Relaxed point defects in Ga7Te10 (R32)

Each is one defect in a periodic cell, named by the atoms that it adds and removes. Nearby atoms may have rearranged, and its site needn't be the most stable one. Unless it was free, the lattice is the bulk crystal's, which may come from another functional.

One interstitial P atom (Ga28PTe40, charge +1), loosely relaxed in r2SCAN+rVV10:
69
Lattice="-7.1944 -12.461 0 -14.3887 0 0 0 -8.3073 -11.9242" pbc="T T T"
Te -13.111 -20.761 -11.922
Te -14.306 -16.651 -11.906
Te -11.392 -13.434 -11.884
Te -17.278 -19.092 -10.81
Te -10.748 -17.874 -10.77
Te -15.029 -12.807 -10.79
Ga -14.629 -19.045 -10.735
Ga -12.13 -15.625 -10.732
Ga -16.132 -15.194 -10.723
Ga -14.364 -8.3 -10.694
Ga -2.901 -11.446 -10.519
Ga -8.417 -16.614 -10.404
Ga -10.211 -9.279 -10.423
P -5.285 -15 -9.872
Te -20.969 -18.359 -9.618
Te -12.62 -10.022 -9.633
Te -2.368 -9.005 -9.648
Te -4.768 -12.643 -9.031
Te -8.441 -10.333 -8.902
Te -8.45 -14.596 -8.827
Te -16.877 -16.015 -8.305
Te -12.658 -14.889 -8.231
Te -6.605 -6.518 -8.202
Ga -10.279 -15.64 -7.383
Ga -17.291 -13.576 -7.375
Ga -8.432 -8.259 -7.401
Ga -14.481 -16.573 -7.218
Te -15.085 -12.124 -7.072
Ga -16.32 -9.776 -7.116
Ga -12.195 -9.328 -7.083
Ga -14.641 -5.912 -7.086
Te -10.805 -7.076 -7.042
Te -2.897 -5.838 -7.047
Te -4.38 -9.537 -6.316
Te -14.414 -8.334 -5.962
Te -7.227 -12.497 -5.913
Te -11.464 -11.519 -5.922
Te -13.138 -4.25 -5.807
Te -10.129 -14.975 -4.798
Ga -7.478 -14.89 -4.798
Te -17.98 -13.765 -4.822
Ga -5.013 -11.528 -4.794
Ga -9.186 -11.057 -4.783
Te -7.925 -8.726 -4.816
Ga -7.258 -4.112 -4.763
Ga -15.638 -12.508 -4.477
Ga -10.15 -7.289 -4.46
Ga -3.054 -5.154 -4.488
Te -13.791 -14.213 -3.667
Te -5.491 -5.878 -3.747
Te -9.593 -4.828 -3.658
Te -15.662 -10.404 -3.014
Te -11.926 -8.334 -2.942
Te -15.775 -6.259 -2.863
Te -5.403 -10.731 -2.289
Te -13.757 -2.389 -2.281
Te -9.56 -11.791 -2.24
Ga -17.391 -11.49 -1.458
Ga -15.586 -4.108 -1.469
Ga -10.112 -9.336 -1.429
Ga -5.056 -4.981 -1.314
Ga -7.177 -12.451 -1.237
Te -7.878 -7.909 -1.068
Ga -9.145 -5.589 -1.145
Te -3.546 -2.828 -1.142
Te -10.081 -1.662 -1.072
Ga -7.438 -1.74 -1.139
Te -18.461 -7.126 -0.063
Te -7.188 -4.145 -0.014

One interstitial P atom (Ga28PTe40, charge +3), loosely relaxed in r2SCAN+rVV10:
69
Lattice="-7.1944 -12.461 0 -14.3887 0 0 0 -8.3073 -11.9242" pbc="T T T"
Te -14.507 -16.561 -11.905
Te -10.775 -17.85 -10.893
Ga -12.198 -15.625 -10.855
Te -17.34 -19.062 -10.839
Ga -14.703 -18.991 -10.773
Te -15.046 -12.786 -10.769
Ga -14.244 -8.259 -10.746
Te -4.465 -14.854 -10.584
Ga -8.415 -16.63 -10.523
Ga -16.217 -15.152 -10.466
Ga -10.227 -9.263 -10.453
Ga -2.79 -11.26 -10.425
Te -20.907 -18.31 -9.708
Te -2.248 -8.847 -9.659
Te -12.611 -10.042 -9.65
Te -8.321 -14.581 -8.973
Te -8.442 -10.336 -8.955
Te -4.559 -12.402 -8.77
Te -12.593 -14.9 -8.316
Te -6.574 -6.582 -8.269
Te -16.651 -16.072 -8.027
Ga -10.173 -15.602 -7.546
Ga -8.451 -8.275 -7.445
Te -2.83 -5.817 -7.264
Ga -17.121 -13.629 -7.246
Ga -16.183 -9.789 -7.198
Ga -14.591 -5.935 -7.208
Ga -14.2 -16.668 -7.136
Ga -12.195 -9.345 -7.103
Te -10.819 -7.088 -7.099
Te -14.964 -12.137 -7.043
Te -4.398 -9.951 -6.732
Te -7.259 -12.572 -5.954
Te -11.496 -11.557 -5.954
Te -14.417 -8.304 -5.964
Te -13.266 -4.436 -5.588
Te -10.208 -14.918 -4.936
Te -7.963 -8.801 -4.87
Ga -7.554 -14.939 -4.827
Te -17.934 -13.807 -4.763
Ga -5.055 -11.653 -4.816
Ga -9.223 -11.118 -4.817
Ga -3.192 -5.05 -4.801
Ga -7.268 -4.08 -4.683
Ga -15.591 -12.499 -4.45
Ga -10.164 -7.318 -4.526
Te -5.551 -6.111 -4.348
Te -9.614 -4.846 -3.729
Te -13.753 -14.227 -3.599
Te -15.692 -10.362 -3.053
Te -11.949 -8.352 -3.007
Te -16.359 -6.285 -2.787
Te -5.426 -10.731 -2.381
Te -9.572 -11.836 -2.269
Te -13.862 -2.472 -2.302
P -4.433 -6.827 -2.164
Ga -17.417 -11.453 -1.486
Ga -10.11 -9.354 -1.537
Ga -15.78 -4.037 -1.386
Ga -7.178 -12.472 -1.287
Te -7.871 -7.89 -1.183
Ga -9.199 -5.604 -1.209
Ga -7.503 -1.693 -1.11
Te -10.144 -1.628 -1.107
Te -3.684 -2.781 -0.999
Ga -5 -5.037 -0.778
Te -13.161 -12.368 -0.051
Te -11.452 -5.122 -0.044
Te -7.323 -4.116 -0.016

One interstitial P atom (Ga28PTe40, charge -2, atomic moments summing to 0.6 μB), loosely relaxed in r2SCAN+rVV10:
69
Lattice="-7.1944 -12.461 0 -14.3887 0 0 0 -8.3073 -11.9242" pbc="T T T"
Te -14.341 -16.635 -11.864
Te -5.918 -8.301 -11.902
Te -17.312 -19.167 -10.801
Ga -14.66 -18.981 -10.827
Te -10.817 -17.711 -10.776
Ga -16.331 -15.301 -10.837
Te -15.146 -12.906 -10.786
Ga -14.344 -8.449 -10.713
Ga -11.656 -15.136 -10.639
Ga -8.321 -16.861 -10.497
Ga -2.994 -11.496 -10.497
Ga -10.202 -9.348 -10.467
P -9.927 -13.599 -10.178
Te -12.597 -10.198 -9.687
Te -2.371 -9.005 -9.703
Te -20.903 -18.545 -9.625
Te -4.768 -12.484 -8.921
Te -8.425 -10.349 -8.913
Te -8.195 -14.803 -8.847
Te -16.809 -15.991 -8.27
Te -6.603 -6.537 -8.268
Te -12.683 -14.838 -8.18
Ga -17.35 -13.537 -7.441
Ga -8.402 -8.269 -7.421
Ga -10.279 -15.634 -7.305
Ga -14.426 -16.62 -7.226
Ga -16.37 -9.76 -7.174
Ga -12.152 -9.39 -7.158
Te -15.122 -12.091 -7.118
Te -10.787 -7.111 -7.089
Ga -14.672 -5.983 -7.124
Te -2.916 -5.87 -7.096
Te -20.392 -16.553 -6.13
Te -11.387 -11.59 -6.01
Te -4.223 -9.304 -5.97
Te -14.379 -8.387 -6.024
Te -7.217 -12.446 -5.91
Ga -7.488 -14.862 -4.814
Te -17.978 -13.754 -4.842
Ga -4.973 -11.498 -4.81
Te -7.923 -8.71 -4.821
Ga -7.276 -4.177 -4.766
Te -10.121 -14.973 -4.699
Ga -9.191 -11.035 -4.749
Ga -15.628 -12.496 -4.517
Ga -10.139 -7.226 -4.462
Ga -3.02 -5.182 -4.501
Te -5.448 -5.903 -3.755
Te -13.783 -14.241 -3.742
Te -9.53 -4.845 -3.583
Te -11.916 -8.535 -3.14
Te -15.582 -10.452 -2.961
Te -15.577 -6.175 -3.012
Te -5.406 -10.727 -2.284
Te -13.753 -2.382 -2.33
Te -9.555 -11.764 -2.198
Ga -17.383 -11.5 -1.463
Ga -15.584 -4.121 -1.459
Ga -10.15 -9.268 -1.432
Ga -7.153 -12.468 -1.252
Ga -4.971 -5.162 -1.238
Te -3.555 -2.911 -1.181
Ga -7.383 -1.727 -1.202
Te -7.962 -7.804 -1.084
Te -10.044 -1.685 -1.129
Te -12.025 -5.347 -0.814
Ga -9.357 -5.506 -0.564
Te -7.067 -4.083 -0.064
Te -4.265 -7.349 -0.039

One interstitial P atom (Ga28PTe40, atomic moments summing to 0.6 μB), relaxed in r2SCAN+rVV10:
69
Lattice="-7.1944 -12.461 0 -14.3887 0 0 0 -8.3073 -11.9242" pbc="T T T"
Te -14.305 -16.646 -11.907
Te -11.395 -13.436 -11.879
Te -5.919 -8.307 -11.92
Te -17.279 -19.094 -10.786
Te -10.738 -17.867 -10.752
Te -15.025 -12.805 -10.751
Ga -14.63 -19.042 -10.741
Ga -12.132 -15.627 -10.722
Ga -16.123 -15.183 -10.702
Ga -14.368 -8.295 -10.689
Ga -2.945 -11.447 -10.575
Ga -8.399 -16.608 -10.412
Ga -10.209 -9.287 -10.436
P -5.31 -14.99 -9.864
Te -2.367 -8.993 -9.652
Te -20.947 -18.355 -9.623
Te -12.624 -10.029 -9.64
Te -4.776 -12.663 -8.99
Te -8.445 -10.342 -8.905
Te -8.456 -14.593 -8.837
Te -16.877 -16.026 -8.291
Te -12.67 -14.88 -8.23
Te -6.606 -6.524 -8.205
Ga -10.28 -15.626 -7.372
Ga -8.429 -8.272 -7.401
Ga -17.307 -13.591 -7.34
Ga -14.48 -16.578 -7.216
Te -15.092 -12.132 -7.1
Ga -16.311 -9.78 -7.137
Ga -12.197 -9.328 -7.094
Te -10.799 -7.08 -7.056
Ga -14.655 -5.906 -7.104
Te -2.906 -5.831 -7.083
Te -4.363 -9.543 -6.301
Te -14.415 -8.33 -5.97
Te -7.22 -12.501 -5.914
Te -11.466 -11.517 -5.922
Te -13.157 -4.251 -5.806
Te -10.139 -14.978 -4.771
Ga -7.49 -14.89 -4.785
Te -17.966 -13.764 -4.76
Ga -5.003 -11.538 -4.781
Ga -9.182 -11.066 -4.783
Te -7.93 -8.728 -4.808
Ga -7.251 -4.124 -4.756
Ga -15.616 -12.495 -4.487
Ga -10.154 -7.289 -4.464
Ga -3.052 -5.164 -4.506
Te -5.492 -5.898 -3.753
Te -13.772 -14.222 -3.668
Te -9.593 -4.829 -3.654
Te -15.666 -10.394 -3.009
Te -11.928 -8.333 -2.942
Te -15.785 -6.261 -2.864
Te -5.411 -10.72 -2.283
Te -13.749 -2.387 -2.281
Te -9.561 -11.789 -2.238
Ga -17.392 -11.471 -1.448
Ga -10.118 -9.333 -1.42
Ga -15.588 -4.114 -1.445
Ga -5.037 -4.972 -1.329
Ga -7.175 -12.454 -1.235
Te -3.547 -2.812 -1.25
Te -7.88 -7.909 -1.092
Ga -9.14 -5.584 -1.135
Te -10.079 -1.651 -1.096
Ga -7.436 -1.748 -1.149
Te -18.45 -7.111 -0.047
Te -7.173 -4.144 -0.012

One interstitial P atom (Ga28PTe40, charge +2, atomic moments summing to 0.5 μB), loosely relaxed in r2SCAN+rVV10:
69
Lattice="-7.1944 -12.461 0 -14.3887 0 0 0 -8.3073 -11.9242" pbc="T T T"
Te -14.347 -16.652 -11.915
Te -4.175 -15.44 -11.873
Te -5.916 -8.322 -11.885
Te -11.378 -13.423 -11.845
Te -17.297 -19.101 -10.806
Te -10.79 -17.905 -10.8
Ga -12.15 -15.64 -10.765
Te -15.047 -12.821 -10.786
Ga -14.651 -19.051 -10.749
Ga -16.156 -15.201 -10.702
Ga -14.361 -8.337 -10.738
Ga -8.464 -16.675 -10.472
Ga -2.895 -11.437 -10.509
Ga -10.225 -9.29 -10.428
Te -21.009 -18.389 -9.649
P -5.254 -14.987 -9.629
Te -12.628 -10.037 -9.635
Te -2.354 -9 -9.649
Te -8.479 -14.562 -8.984
Te -4.744 -12.561 -8.914
Te -8.46 -10.35 -8.904
Te -16.767 -15.99 -8.234
Te -12.616 -14.887 -8.249
Te -6.593 -6.547 -8.225
Ga -10.224 -15.66 -7.402
Ga -8.44 -8.267 -7.41
Ga -17.237 -13.557 -7.322
Ga -14.352 -16.62 -7.167
Te -15.055 -12.102 -7.051
Ga -16.298 -9.755 -7.11
Ga -12.187 -9.318 -7.095
Te -10.803 -7.063 -7.063
Ga -14.652 -5.925 -7.105
Te -2.905 -5.842 -7.051
Te -4.376 -9.544 -6.353
Te -20.351 -16.563 -6.036
Te -14.396 -8.312 -5.954
Te -7.24 -12.474 -5.919
Te -11.48 -11.506 -5.911
Te -10.125 -14.973 -4.828
Ga -7.48 -14.866 -4.802
Te -17.978 -13.752 -4.802
Ga -5.015 -11.513 -4.802
Ga -9.198 -11.037 -4.789
Te -7.932 -8.711 -4.823
Ga -7.234 -4.139 -4.704
Ga -15.615 -12.514 -4.455
Ga -10.16 -7.281 -4.479
Ga -3.042 -5.152 -4.486
Te -5.46 -5.914 -3.705
Te -9.603 -4.82 -3.669
Te -13.774 -14.23 -3.636
Te -15.649 -10.409 -3.001
Te -11.937 -8.31 -2.945
Te -15.747 -6.25 -2.875
Te -9.569 -11.812 -2.261
Te -5.401 -10.723 -2.297
Te -13.754 -2.409 -2.301
Ga -17.395 -11.489 -1.458
Ga -10.138 -9.362 -1.457
Ga -15.592 -4.109 -1.468
Ga -7.174 -12.458 -1.278
Ga -5.073 -4.982 -1.278
Ga -9.167 -5.603 -1.164
Te -7.897 -7.926 -1.11
Te -3.56 -2.84 -1.131
Te -10.093 -1.668 -1.079
Ga -7.453 -1.728 -1.117
Te -7.215 -4.158 -0.007
